Relaxed point defects in Mg2GeO4 (Fd-3m)

Each is one defect in a periodic cell, named by the atoms that it adds and removes. Nearby atoms may have rearranged, and its site needn't be the most stable one. Unless it was free, the lattice is the bulk crystal's, which may come from another functional.

One interstitial Cu atom (CuGe12Mg24O48, charge +3, atomic moments summing to 1.9 μB), relaxed in r2SCAN:
85
Lattice="8.248 -4.124 4.124 8.248 4.124 -4.124 4.124 8.248 4.124" pbc="T T T"
O 8.302 4.14 -2.091
O 10.322 6.205 -2.079
Mg 12.443 2.065 -1.988
Mg 10.312 4.203 -1.982
Ge 11.374 7.228 -1.053
Ge 7.251 3.109 -1.047
Mg 16.431 0.073 0.004
O 4.112 2.032 -0.032
O 8.264 2.03 -0.028
O 12.344 2.067 -0.002
O 6.198 4.135 -0.024
O 10.303 4.107 0.019
Mg 12.369 4.116 0.018
O 14.41 4.099 0.007
Mg 14.438 6.11 -0.005
O 8.237 6.213 0.023
O 12.388 6.21 0.027
O 10.387 8.291 -0.007
Mg 8.203 -0.059 0.12
Mg 10.314 2.062 0.068
O 12.461 10.232 0.072
Ge 5.126 1.015 1.048
Ge 13.406 1.049 1.023
Ge 9.249 5.133 1.042
Ge 13.167 9.021 1.283
O 8.403 8.457 1.848
Mg 12.421 -1.942 2.003
O 14.462 2.069 2.039
Mg 6.188 4.039 1.977
O 4.178 4.148 2.041
O 16.49 4.121 2.028
O 14.403 6.213 2.034
O 16.483 8.294 2.01
O 14.361 10.239 1.981
O 10.387 10.312 2.014
O 4.075 -0.029 2.079
O 8.259 -0.003 2.091
Mg 10.313 -0.003 2.059
O 12.366 0.029 2.06
O 6.179 2.038 2.074
Mg 8.245 2.039 2.063
O 10.287 2.05 2.08
Mg 16.503 2.079 2.056
O 8.199 4.102 2.086
O 12.382 4.09 2.059
Mg 14.436 4.121 2.06
Mg 12.328 6.061 2.116
O 10.238 6.178 2.105
O 6.264 6.251 2.138
Mg 10.312 8.245 2.06
O 12.222 8.034 2.27
Ge 7.459 7.47 2.836
Ge 7.219 -1.039 3.112
Ge 11.343 3.069 3.096
Ge 15.456 7.241 3.064
Mg 16.545 4.178 3.999
O 8.164 6.258 4.047
O 8.281 -2.065 4.13
Mg 10.31 -1.992 4.124
O 10.338 0.019 4.112
Mg 12.38 0.002 4.102
O 8.219 2.059 4.113
O 12.405 2.051 4.122
Mg 14.435 2.057 4.051
Mg 8.318 4.045 4.115
O 10.318 4.12 4.134
Cu 6.189 6.182 4.121
O 16.503 6.224 4.081
Mg 18.519 6.213 4.092
O 6.264 8.165 4.055
O 10.237 8.199 4.127
O 18.555 8.246 4.109
O 14.402 8.27 4.093
O 14.471 4.096 4.15
O 6.113 4.2 4.188
O 12.37 6.143 4.162
Mg 10.354 6.153 4.151
Ge 9.282 1.034 5.132
Ge 13.417 5.126 5.179
Mg 12.306 2.053 6.107
O 10.307 2.072 6.183
Mg 10.313 4.121 6.183
O 12.39 4.072 6.232
O 10.318 6.17 6.184
O 14.471 6.154 6.209

One interstitial Cu atom (CuGe12Mg24O48, charge -1), loosely relaxed in r2SCAN:
85
Lattice="8.248 -4.124 4.124 8.248 4.124 -4.124 4.124 8.248 4.124" pbc="T T T"
Mg 8.262 4.137 -4.101
O 8.293 4.163 -2.059
Mg 12.514 2.167 -1.954
Mg 10.375 4.197 -2.01
Mg 8.312 6.207 -2.024
O 10.387 6.262 -1.999
O 10.548 2.303 -1.843
Ge 7.268 3.079 -1.069
Ge 11.474 7.316 -0.939
O 12.161 10.461 -0.092
O 2.071 0.025 0.038
Mg 8.241 0.01 -0.004
O 10.305 0.026 0.009
O 14.429 0.041 -0.005
Mg 2.11 2.072 0.045
O 4.14 2.067 -0.03
O 8.274 2.053 -0.002
Mg 10.338 2.097 0.026
O 6.223 4.128 -0.046
Mg 12.391 4.107 0.028
O 14.475 4.09 0.015
O 10.353 4.157 0.036
O 12.429 6.052 0.032
Mg 6.21 6.182 0.014
O 8.239 6.209 0.01
O 10.159 8.294 0.04
O 12.425 2.092 0.073
Ge 12.608 8.788 0.527
Ge 5.174 1.053 1.022
Ge 9.3 5.179 1.02
Cu 14.653 9.293 1.047
Ge 13.444 1.05 1.078
O 4.176 4.142 1.901
O 8.284 -0.004 2.045
O 6.247 2.048 2.021
Mg 8.269 2.05 2.033
Mg 6.237 4.092 1.983
O 8.302 4.095 2.013
O 14.436 6.19 2.045
O 16.523 8.278 2.04
Mg 12.364 -2.056 2.065
O 10.322 -2.049 2.086
O 4.191 0.048 2.094
Mg 10.328 -0.002 2.054
O 12.379 -0.003 2.064
O 10.331 2.054 2.066
O 14.49 2.08 2.101
O 12.413 4.126 2.077
Mg 14.455 4.129 2.068
O 16.494 4.12 2.069
O 6.184 6.174 2.074
O 10.293 6.182 2.102
Mg 12.358 6.166 2.076
Mg 10.197 8.225 2.114
O 8.194 8.257 2.082
O 10.293 10.317 2.053
O 12.164 8.162 2.195
Ge 7.281 -1.036 3.107
Ge 11.378 3.085 3.086
Ge 7.195 7.205 3.135
Ge 15.442 7.252 3.073
O 6.446 3.899 3.902
Mg 8.402 4.023 4.03
O 10.346 -0.024 4.096
Mg 12.412 -0.003 4.076
Mg 6.233 1.988 4.083
O 8.307 1.994 4.083
O 12.409 2.056 4.112
O 10.372 4.131 4.138
O 14.435 4.119 4.122
Mg 16.45 4.139 4.136
Mg 10.341 6.19 4.136
O 12.387 6.187 4.134
O 16.444 6.209 4.131
Mg 18.445 6.244 4.095
O 10.295 8.221 4.142
O 8.304 -2.063 4.157
O 8.272 6.16 4.155
Ge 9.313 0.987 5.149
Ge 13.421 5.163 5.167
O 10.295 2.078 6.16
Mg 12.36 2.069 6.158
Mg 10.345 4.129 6.194
O 12.388 4.131 6.193
O 10.374 6.176 6.191

One interstitial Cu atom (CuGe12Mg24O48, atomic moments summing to 0.8 μB), loosely relaxed in r2SCAN:
85
Lattice="8.248 -4.124 4.124 8.248 4.124 -4.124 4.124 8.248 4.124" pbc="T T T"
O 8.273 4.142 -2.069
O 10.32 6.199 -2.067
Mg 10.349 4.166 -2.031
Mg 8.268 6.186 -2.047
Mg 12.529 2.191 -1.927
O 10.555 2.295 -1.828
Ge 7.253 3.073 -1.061
Ge 11.37 7.212 -1.042
O 12.164 10.436 -0.102
O 2.065 0.007 0.018
Mg 8.25 0.006 0.009
O 10.314 0.02 0.009
O 14.424 0.04 -0.009
Mg 16.499 0.017 0.011
O 8.274 2.049 -0.005
Mg 2.087 2.054 -0.001
O 4.133 2.072 -0.017
Mg 10.348 2.1 0.042
Mg 4.155 4.118 -0.022
O 6.21 4.122 -0.033
Mg 12.385 4.142 0.032
O 14.462 4.11 0.016
O 10.359 4.176 0.027
Mg 6.213 6.186 0.011
O 8.257 6.215 0.001
O 12.398 6.172 0.021
O 10.305 8.264 0.011
O 12.428 2.109 0.083
Ge 12.694 8.87 0.615
Ge 5.177 1.054 1.024
Ge 9.298 5.175 1.025
Ge 13.438 1.05 1.08
Cu 14.735 9.302 1.058
Mg 8.27 2.046 2.03
O 6.242 2.055 2.027
O 4.146 4.129 2.015
Mg 6.246 4.091 1.984
O 8.296 4.094 2.017
O 14.431 6.194 2.039
O 16.51 8.28 2.035
O 10.299 10.296 2.043
O 6.245 -2.062 2.066
O 10.328 -2.05 2.075
Mg 12.367 -2.054 2.065
O 8.287 0.002 2.053
Mg 10.334 0 2.059
O 12.384 -0.008 2.072
O 4.177 0.075 2.109
O 10.333 2.057 2.073
O 14.48 2.081 2.103
O 12.412 4.139 2.074
Mg 14.459 4.13 2.072
O 16.512 4.114 2.077
O 6.18 6.161 2.068
O 10.291 6.184 2.106
Mg 12.355 6.162 2.097
Mg 10.204 8.218 2.131
O 8.214 8.251 2.065
O 12.168 8.157 2.182
Ge 7.271 -1.024 3.107
Ge 11.386 3.085 3.087
Ge 7.198 7.202 3.113
Ge 15.446 7.24 3.079
O 6.403 3.913 3.909
Mg 8.41 4.015 4.022
O 8.287 -2.063 4.147
O 10.352 -0.029 4.114
Mg 6.242 1.994 4.084
O 8.3 2.002 4.084
O 12.408 2.046 4.122
O 10.374 4.13 4.136
O 14.447 4.12 4.124
Mg 16.483 4.132 4.127
Mg 10.339 6.186 4.144
O 12.387 6.192 4.135
O 16.464 6.19 4.125
Mg 18.45 6.259 4.089
O 10.298 8.221 4.146
O 8.258 6.159 4.158
Ge 9.309 0.995 5.146
Ge 13.423 5.162 5.163
Mg 12.356 2.086 6.149
O 10.293 2.082 6.161
Mg 10.34 4.139 6.19
O 12.386 4.132 6.192

One interstitial Cu atom (CuGe12Mg24O48, charge +2, atomic moments summing to 0.9 μB), relaxed in r2SCAN:
85
Lattice="8.248 -4.124 4.124 8.248 4.124 -4.124 4.124 8.248 4.124" pbc="T T T"
Mg 10.321 4.15 -2.175
O 8.286 4.134 -2.102
O 10.308 6.198 -2.122
Ge 7.283 3.089 -1.061
Ge 11.353 7.207 -1.077
Mg 10.314 1.577 -0.512
Mg 12.434 4.172 -0.147
O 10.309 4.464 -0.138
O 8.172 6.3 -0.102
O 12.347 10.316 -0.059
O 4.135 2.056 -0.05
O 8.417 2.054 -0.014
O 12.215 2.075 -0.027
Mg 4.152 4.078 -0.01
O 6.247 4.104 -0.017
O 14.419 4.108 -0.034
O 12.409 6.19 -0.022
O 10.321 8.23 -0.023
Ge 13.401 9.245 0.884
Ge 5.175 1.038 0.975
Ge 13.356 1.026 1.004
Ge 9.219 5.448 0.988
Cu 10.329 3.259 1.177
O 14.475 10.342 1.825
O 8.423 4.113 1.948
O 4.123 -0.004 1.991
O 8.27 -0.046 2.035
O 12.354 -0.016 2.049
O 6.221 2.051 2.022
O 14.393 2.068 2.02
Mg 16.488 2.076 1.991
O 12.223 4.036 2.033
O 4.169 4.107 2.038
Mg 6.217 4.096 2.006
Mg 14.422 4.092 2.013
O 16.471 4.123 2.021
O 6.245 6.146 2.033
O 14.412 6.119 2.003
Mg 12.382 6.194 2.025
O 8.286 8.238 2.007
Mg 10.355 8.297 2.036
O 12.441 8.27 2.047
Mg 8.274 10.295 2.036
O 10.355 10.312 2.044
Mg 10.32 -0.087 2.065
Mg 8.208 1.943 2.085
Mg 4.159 6.153 2.081
O 10.344 6.273 2.064
O 16.447 8.257 2.06
O 10.334 1.948 2.388
Ge 15.486 7.096 3.036
Ge 7.218 -1.062 3.076
Ge 7.238 7.229 3.058
Ge 11.425 3.077 3.369
O 6.229 4.087 4.032
O 8.258 -2.088 4.094
Mg 10.321 -2.075 4.087
O 10.332 -0.037 4.114
Mg 6.197 2.052 4.091
O 8.231 2.064 4.105
Mg 14.445 2.056 4.096
Mg 8.259 4.11 4.109
O 14.398 4.117 4.062
Mg 16.482 4.166 4.067
O 12.348 6.14 4.078
O 8.292 6.163 4.054
Mg 10.32 6.196 4.11
O 16.541 6.151 4.106
Mg 18.567 6.175 4.089
O 14.414 8.039 4.133
Mg 12.355 8.16 4.135
O 6.181 8.259 4.059
O 10.351 8.254 4.089
O 18.531 8.256 4.102
O 12.472 1.983 4.218
O 10.297 4.152 4.189
Ge 9.287 1.009 5.122
Ge 13.404 5.143 5.143
O 10.319 2.064 6.144
Mg 8.283 6.219 6.074
Mg 10.285 4.124 6.212
O 12.354 4.093 6.151
O 14.46 6.146 6.173
O 10.288 6.177 6.169
Mg 12.366 4.122 8.21

One interstitial Cu atom (CuGe26Mg52O104, charge +1), relaxed in r2SCAN:
183
Lattice="12.372 0 -4.124 4.124 -12.372 0 0 4.124 -12.372" pbc="T T T"
Ge 13.39 -7.218 -15.471
O 12.356 -8.25 -14.428
O 10.292 -6.192 -14.442
O 14.419 -6.176 -14.436
O 12.368 -4.121 -14.443
Mg 14.422 -4.122 -14.44
O 10.308 -2.056 -14.436
Mg 12.364 -2.067 -14.435
O 8.243 0.015 -14.447
Mg 10.298 0.003 -14.435
O 12.353 -0.013 -14.433
Mg 8.24 2.067 -14.434
O 10.294 2.059 -14.442
Ge 11.33 -5.155 -13.41
Ge 7.207 -1.02 -13.415
Ge 11.333 3.09 -13.407
O 10.301 -8.256 -12.365
O 6.181 -8.241 -12.366
Mg 12.369 -8.245 -12.385
O 14.437 -8.235 -12.361
O 4.128 -6.192 -12.366
Mg 6.177 -6.181 -12.389
O 8.235 -6.184 -12.356
O 12.356 -6.194 -12.367
Mg 14.386 -6.171 -12.384
O 6.19 -4.125 -12.38
Mg 8.253 -4.101 -12.417
O 10.299 -4.115 -12.379
O 14.417 -4.12 -12.386
O 4.11 -2.055 -12.389
Mg 10.306 -2.061 -12.381
O 12.353 -2.061 -12.383
O 8.252 -2.048 -12.393
O 2.061 -0.006 -12.378
Mg 4.12 -0.01 -12.388
O 6.173 0.011 -12.369
O 10.298 -0.011 -12.384
Mg 12.346 -0.02 -12.37
O 12.33 2.021 -12.364
O 4.122 2.055 -12.371
Mg 6.181 2.063 -12.372
O 8.234 2.074 -12.375
Ge 5.143 -3.085 -11.356
Ge 1.011 1.017 -11.35
Ge 9.275 -7.22 -11.326
Ge 13.391 -3.086 -11.343
Ge 9.274 1.03 -11.35
Mg 6.148 -8.303 -10.353
O 8.287 -4.018 -10.406
Mg 4.084 2 -10.353
Mg 14.388 -8.262 -10.29
O 4.107 -8.237 -10.337
O 12.381 -8.236 -10.338
Mg 4.096 -6.18 -10.319
O 10.308 -6.178 -10.296
Mg 12.373 -6.175 -10.315
O 14.432 -6.194 -10.318
O 6.188 -6.137 -10.322
O 4.114 -4.122 -10.308
Mg 10.322 -4.103 -10.318
O 12.369 -4.129 -10.305
O 2.046 -2.072 -10.323
O 6.191 -2.065 -10.313
O 10.309 -2.05 -10.327
Mg 8.26 -2.008 -10.343
O 4.123 -0.021 -10.334
Mg 6.179 -0.007 -10.315
O 8.229 0.01 -10.307
O 12.374 0.001 -10.316
O 2.052 2.048 -10.301
Mg 12.346 2.039 -10.305
O 6.168 2.067 -10.289
O 10.292 2.058 -10.296
O 8.253 -8.279 -10.243
Ge 7.193 -4.936 -9.389
Ge 11.416 -9.314 -9.302
Ge 3.077 -1.039 -9.285
Ge 11.343 -1.033 -9.276
Mg 8.628 -8.634 -8.255
O 12.394 -6.163 -8.255
O 8.368 -5.84 -8.276
Mg 4.084 -4.093 -8.25
O 6.139 -4.064 -8.255
O 10.351 -4.092 -8.258
Mg 12.388 -4.104 -8.251
O 8.238 -2.079 -8.269
O 6.211 -0.027 -8.26
O 4.093 1.903 -8.274
Mg 2.014 1.997 -8.253
O 12.401 -10.343 -8.237
Mg 14.444 -10.328 -8.236
O 5.835 -8.366 -8.227
O 14.413 -8.268 -8.236
O 10.462 -8.227 -8.223
Cu 7.014 -7.013 -8.226
O 4.047 -6.144 -8.249
Mg 10.373 -6.149 -8.245
O 4.118 -2.051 -8.237
O 12.384 -2.058 -8.24
Mg 6.174 -2.044 -8.248
O 2.029 -0.023 -8.242
Mg 8.262 -0.021 -8.248
O 10.305 -0.006 -8.236
Ge 13.402 -7.214 -7.205
Ge 9.281 -3.095 -7.217
Ge 5.172 0.946 -7.19
Ge 4.921 -7.195 -7.115
O 8.269 -8.256 -6.26
O 6.174 -10.317 -6.202
O 10.296 -10.301 -6.209
Mg 12.378 -10.316 -6.184
O 14.431 -10.323 -6.185
O 12.382 -8.257 -6.159
O 6.127 -6.195 -6.18
O 10.322 -6.185 -6.196
O 14.438 -6.175 -6.177
O 4.121 -4.123 -6.192
Mg 6.177 -4.105 -6.18
O 8.232 -4.113 -6.161
O 12.38 -4.114 -6.188
O 2.058 -2.063 -6.176
Mg 4.11 -2.076 -6.175
O 6.171 -2.058 -6.191
O 10.308 -2.057 -6.177
Mg 12.366 -2.06 -6.188
Mg 2.049 -0.013 -6.182
O 4.107 -0.035 -6.16
O 8.244 0.002 -6.194
Mg 10.306 -0.005 -6.183
O 12.365 -0.007 -6.178
O 4.013 -8.292 -6.094
Mg 10.367 -8.22 -6.147
Mg 8.308 -6.151 -6.138
Ge 7.213 -9.28 -5.174
Ge 15.459 -9.282 -5.15
Ge 7.212 -1.031 -5.151
Ge 3.078 -5.147 -5.147
Ge 11.352 -5.143 -5.146
O 4.117 -10.313 -4.124
O 8.249 -10.309 -4.137
Mg 10.303 -10.312 -4.127
O 12.353 -10.307 -4.135
Mg 4.095 -8.264 -4.083
O 10.31 -8.252 -4.129
Mg 12.378 -8.255 -4.112
O 6.176 -8.24 -4.146
O 14.428 -8.244 -4.117
O 4.115 -6.198 -4.124
Mg 6.172 -6.182 -4.115
O 8.233 -6.182 -4.132
O 12.375 -6.193 -4.119
Mg 14.43 -6.189 -4.127
O 2.058 -4.107 -4.111
O 6.183 -4.13 -4.131
Mg 8.237 -4.11 -4.114
O 10.299 -4.119 -4.121
Mg 2.06 -2.056 -4.12
O 4.113 -2.058 -4.123
O 8.244 -2.061 -4.114
Mg 10.299 -2.058 -4.124
O 12.358 -2.057 -4.13
O 2.068 -0.003 -4.128
Mg 4.119 -0.005 -4.116
O 6.173 0.011 -4.123
O 10.302 -0.004 -4.133
Mg 12.355 0.003 -4.135
Ge 5.152 -11.346 -3.091
Ge 9.275 -7.215 -3.093
Ge 5.151 -3.091 -3.091
Mg 10.302 -12.37 -2.062
O 6.191 -10.303 -2.062
Mg 8.242 -10.312 -2.064
O 8.233 -8.258 -2.073
O 4.127 -8.243 -2.058
Mg 6.18 -8.248 -2.071
Mg 4.117 -6.184 -2.065
O 6.172 -6.19 -2.072
Mg 2.061 -4.121 -2.061
O 4.115 -4.13 -2.06
O 2.052 -2.065 -2.065
O 6.183 -2.053 -2.055
O 4.124 0.009 -2.067
Ge 3.089 -1.031 -1.038

One interstitial Ag atom (AgGe12Mg24O48, charge +1), loosely relaxed in r2SCAN:
85
Lattice="8.248 -4.124 4.124 8.248 4.124 -4.124 4.124 8.248 4.124" pbc="T T T"
O 8.245 4.133 -2.063
O 10.297 6.187 -2.067
O 10.196 2.052 -2.031
Mg 12.46 2.115 -1.988
Mg 10.296 4.134 -2.047
Mg 8.255 6.162 -2.041
Ge 7.215 3.096 -1.026
Ge 11.349 7.206 -1.027
Mg 8.265 -0.008 0.021
O 10.327 0.02 -0.02
Mg 16.48 0.033 0.012
O 2.014 0.065 0.003
O 6.253 0.062 0.022
O 4.121 2.04 -0.026
O 8.253 2.061 0.01
Mg 10.295 2.066 0.022
O 12.349 2.057 0.006
Mg 4.136 4.101 -0.013
O 6.19 4.125 0.017
O 10.288 4.09 0.016
Mg 12.343 4.111 0.013
O 14.405 4.089 -0.001
O 12.294 6.105 0.019
Mg 14.365 6.117 -0.008
Mg 6.211 6.183 -0.007
O 8.251 6.178 0.024
O 10.328 8.272 -0.001
O 12.284 10.377 -0.017
Ge 5.129 1.002 1.033
Ge 13.414 1.039 1.034
Ge 9.276 5.134 1.056
Ge 13.11 9.305 1.135
O 8.26 8.388 1.936
Mg 12.388 -1.995 2.019
O 8.279 -0.021 2.044
Mg 8.179 1.983 2.011
O 4.083 4.132 2.007
Mg 6.128 4.058 2.019
O 12.43 4.125 2.028
Mg 14.458 4.123 2.05
O 14.435 6.188 2.035
O 6.2 6.253 2.031
O 16.554 8.234 1.971
O 10.32 10.327 2.036
O 10.331 -2.055 2.058
O 4.092 0.007 2.114
Mg 10.321 -0.004 2.054
O 12.369 0.017 2.066
O 6.159 2.046 2.083
O 10.297 2.08 2.113
O 14.446 2.064 2.072
O 8.263 4.062 2.139
O 16.496 4.07 2.084
O 10.297 6.173 2.087
Mg 12.359 6.178 2.055
Mg 10.248 8.247 2.092
O 12.231 8.206 2.173
Ge 7.188 7.464 2.974
Ge 7.236 -1.022 3.101
Ge 11.468 3.059 3.063
Ge 15.47 7.232 3.052
O 8.255 -2.051 4.143
Mg 10.311 -2.048 4.127
O 10.345 -0.039 4.096
O 8.197 1.844 4.096
O 12.432 2.019 4.128
Mg 8.776 3.605 4.088
O 5.616 3.94 4.139
O 14.446 4.121 4.103
Mg 16.513 4.139 4.083
O 10.54 4.162 4.148
Mg 10.388 6.238 4.13
O 12.407 6.208 4.105
O 16.505 6.21 4.082
Mg 18.521 6.205 4.09
O 8.446 6.727 4.08
O 18.554 8.265 4.104
Ag 7.122 5.245 4.179
Ge 13.42 5.165 5.139
Ge 9.311 0.918 5.172
O 10.29 2.083 6.124
Mg 12.371 2.064 6.172
O 12.409 4.126 6.206
Mg 10.394 4.172 6.217
O 10.335 6.19 6.173

One interstitial Ag atom (AgGe12Mg24O48, charge +3), relaxed in r2SCAN:
85
Lattice="8.248 -4.124 4.124 8.248 4.124 -4.124 4.124 8.248 4.124" pbc="T T T"
O 9.838 2.226 -2.079
O 8.216 4.151 -2.085
Mg 10.27 4.251 -2.064
O 10.272 6.254 -2.083
Mg 4.135 2.04 -2.034
Ge 7.198 3.11 -1.037
Ge 11.33 7.234 -1.044
O 12.337 2.058 -0.243
O 14.398 4.052 -0.129
O 12.234 10.369 -0.119
O 2.063 0.008 0.037
Mg 8.218 -0.004 0.004
O 4.121 2.149 -0.049
O 8.209 2.051 0.024
O 6.172 4.141 -0.005
O 10.294 4.178 -0.026
Mg 12.301 4.238 0.006
O 8.217 6.173 -0.028
O 12.394 6.246 0.023
Mg 8.265 8.155 0.031
O 10.321 8.246 0.035
O 6.122 -0.035 0.104
Mg 10.211 2.217 0.068
Ge 13.396 1.02 0.945
Ge 13.031 9.267 0.946
Ge 5.171 1.201 1.006
Ge 9.248 5.181 1.029
Mg 4.772 -1.41 2.039
O 8.333 0.029 2.014
Mg 10.349 0.009 2.041
O 12.361 0.008 1.983
Mg 8.243 2.049 2.048
O 10.322 2.056 2.026
O 14.403 2.052 1.993
Mg 16.482 2.086 2.044
O 12.368 4.098 1.997
Mg 14.409 4.051 2
Mg 6.208 4.153 2.033
O 14.379 6.07 2
Mg 12.347 6.161 2.047
O 4.051 0.284 2.082
O 6.22 2.145 2.084
O 4.163 4.135 2.076
O 8.247 4.121 2.069
O 16.458 4.14 2.05
O 6.211 6.158 2.102
O 10.283 6.175 2.093
O 16.655 7.753 2.067
O 8.242 8.2 2.122
Mg 10.243 8.224 2.11
O 12.263 8.197 2.105
Ag 15.395 9.196 2.056
O 10.323 10.284 2.057
Ge 7.383 -1.022 3.09
Ge 11.38 3.062 3.065
Ge 15.433 6.835 3.168
Ge 7.202 7.196 3.159
Mg 8.401 4.023 4.029
O 14.522 8.209 3.957
Mg 8.247 -4.102 4.106
Mg 10.337 -2.045 4.11
O 10.328 0.003 4.081
Mg 12.375 0.036 4.089
Mg 6.187 2.026 4.097
O 8.225 2.022 4.066
O 12.405 2.05 4.108
Mg 14.434 2.059 4.104
O 10.366 4.1 4.119
O 14.455 4.112 4.079
Mg 10.425 6.108 4.083
O 12.438 6.192 4.076
Mg 18.501 6.181 4.094
O 18.548 8.24 4.055
O 8.323 -2.07 4.15
O 16.526 6.019 4.232
O 6.165 4.223 4.297
O 8.256 6.149 4.327
Ge 9.278 1.002 5.121
Ge 13.428 5.126 5.144
Mg 12.384 2.053 6.135
O 10.589 6.11 6.134
O 14.452 6.206 6.147
O 10.316 2.025 6.156
Mg 10.431 4.082 6.157
O 12.434 4.079 6.184

One interstitial Ag atom (AgGe12Mg24O48, charge -1), loosely relaxed in r2SCAN:
85
Lattice="8.248 -4.124 4.124 8.248 4.124 -4.124 4.124 8.248 4.124" pbc="T T T"
O 10.31 2.058 -2.05
Mg 12.405 2.036 -1.963
O 8.262 4.132 -2.047
Mg 10.309 4.132 -2.046
Mg 8.247 6.17 -2.017
O 10.267 6.188 -1.989
Ge 7.253 3.061 -1.044
Ge 11.315 7.193 -0.973
O 6.165 4.054 -0.066
O 10.29 0.007 0.024
O 14.426 -0.025 0.033
Mg 16.464 0.035 0.025
O 8.259 2.022 0.011
O 4.122 2.07 0.007
Mg 10.288 2.056 -0.005
O 12.345 2.079 0.03
O 10.296 4.113 0.01
Mg 12.352 4.132 0.006
O 14.41 4.149 0.013
O 8.228 6.187 0.036
O 12.37 6.165 0.045
Mg 14.411 6.169 0.003
O 10.307 8.252 0.041
Mg 10.317 10.29 0.016
O 12.378 10.308 -0.003
O 1.964 0.264 0.154
Ge 5.129 0.969 1.012
Ge 13.405 1.041 1.028
Ge 13.403 9.265 1.037
Ge 9.266 5.144 1.064
O 5.85 5.896 1.743
Mg 12.462 -1.922 2.048
O 10.268 2.059 2.022
O 14.456 2.068 2.029
Mg 6.075 3.974 1.965
O 12.368 4.119 2.026
Mg 14.435 4.116 2.019
O 8.391 8.497 1.995
O 10.362 10.299 2.036
O 10.353 -1.923 2.132
O 4.102 -0.017 2.095
O 8.26 0.017 2.075
Mg 10.31 0.048 2.075
O 12.361 0.047 2.075
O 6.171 1.998 2.066
Mg 8.227 2.036 2.059
O 4.042 4.058 2.053
O 8.229 4.059 2.077
O 16.49 4.104 2.082
O 10.322 6.165 2.098
Mg 12.381 6.159 2.098
O 14.419 6.171 2.053
Mg 10.318 8.239 2.094
O 12.377 8.219 2.086
O 16.49 8.192 2.149
O 6.233 -2.073 2.167
Ge 6.695 8.201 2.589
Ge 11.339 3.066 3.046
Ge 7.238 -1.003 3.135
Ag 7.227 6.086 3.134
Ge 15.425 7.181 3.135
Mg 14.387 2.026 4.029
O 14.437 4.09 3.967
Mg 12.37 0.008 4.128
O 10.318 0.056 4.133
O 8.218 2.017 4.124
O 12.335 2.015 4.053
O 10.36 4.039 4.146
O 6.181 4.064 4.128
Mg 16.498 4.14 4.124
O 16.497 6.186 4.144
O 10.344 8.209 4.139
O 8.25 -2.01 4.194
Mg 10.28 -1.911 4.235
Mg 8.346 3.984 4.248
Mg 10.431 6.12 4.206
O 12.444 6.137 4.172
Mg 12.387 8.211 4.152
O 8.606 5.911 4.482
Ge 9.26 1.025 5.186
Ge 13.453 5.029 5.219
Mg 12.258 2.033 6.142
O 10.262 2.059 6.228
Mg 10.262 4.128 6.232
O 12.213 4.093 6.222

One interstitial Ag atom (AgGe12Mg24O48, atomic moments summing to 0.9 μB), loosely relaxed in r2SCAN:
85
Lattice="8.248 -4.124 4.124 8.248 4.124 -4.124 4.124 8.248 4.124" pbc="T T T"
Mg 12.407 2.032 -1.958
O 10.311 2.057 -2.044
O 8.264 4.138 -2.036
Mg 10.308 4.126 -2.022
Mg 8.241 6.172 -2.01
O 10.262 6.184 -1.973
Ge 7.256 3.062 -1.038
Ge 11.32 7.194 -0.973
O 6.155 4.047 -0.064
Mg 8.245 0.002 0.008
O 10.286 -0.019 0.039
O 14.438 -0.017 0.028
O 8.262 2.033 0.021
Mg 10.294 2.048 0.004
O 4.097 2.058 -0.01
O 12.347 2.075 0.035
O 10.301 4.11 0.023
Mg 12.359 4.129 0.013
O 14.413 4.145 0.024
O 8.214 6.195 0.039
O 12.378 6.166 0.035
Mg 14.417 6.168 0.007
Mg 8.271 8.266 -0.005
O 10.313 8.26 0.035
Mg 10.327 10.294 0.007
O 12.388 10.325 -0.018
Mg 16.463 0.038 0.051
O 1.954 0.267 0.161
Ge 5.12 0.974 1.015
Ge 13.403 1.038 1.03
Ge 13.406 9.276 1.032
Ge 9.263 5.147 1.058
O 5.853 5.92 1.743
Mg 12.5 -1.923 2.039
O 10.269 2.044 2.032
O 14.445 2.072 2.042
Mg 6.067 3.966 1.961
O 4.042 4.054 2.042
O 12.378 4.127 2.048
Mg 14.43 4.123 2.046
O 8.385 8.504 1.982
O 10.374 10.302 2.03
O 4.1 -0.019 2.095
O 8.272 -0.008 2.069
Mg 10.301 0.011 2.07
O 12.347 0.028 2.067
O 6.17 1.995 2.064
Mg 8.229 2.032 2.064
O 8.228 4.07 2.087
O 16.485 4.109 2.091
O 10.308 6.18 2.085
Mg 12.365 6.18 2.059
O 14.416 6.165 2.068
Mg 10.329 8.247 2.081
O 12.378 8.234 2.074
O 6.25 -2.08 2.152
O 16.507 8.192 2.153
Ge 6.763 8.189 2.667
Ge 11.335 3.062 3.044
Ge 7.233 -1.003 3.141
Ag 7.226 6.057 3.119
Ge 15.436 7.184 3.132
Mg 14.384 2.005 4.029
O 10.309 0.035 4.12
Mg 12.362 0.004 4.12
O 8.223 2.013 4.125
O 12.334 2.011 4.053
O 6.186 4.072 4.124
O 14.426 4.113 4.076
O 12.382 6.201 4.107
O 16.505 6.186 4.144
O 10.327 8.226 4.125
O 8.25 -2.012 4.198
O 10.385 4.055 4.159
Mg 10.389 6.151 4.18
Mg 10.272 -1.915 4.278
Mg 8.364 3.976 4.259
O 8.58 5.914 4.48
Ge 13.346 5.112 5.114
Ge 9.262 1.02 5.184
Mg 12.261 2.015 6.136
O 10.275 2.064 6.215
Mg 10.295 4.138 6.228
O 12.325 4.114 6.213
O 14.446 6.132 6.222
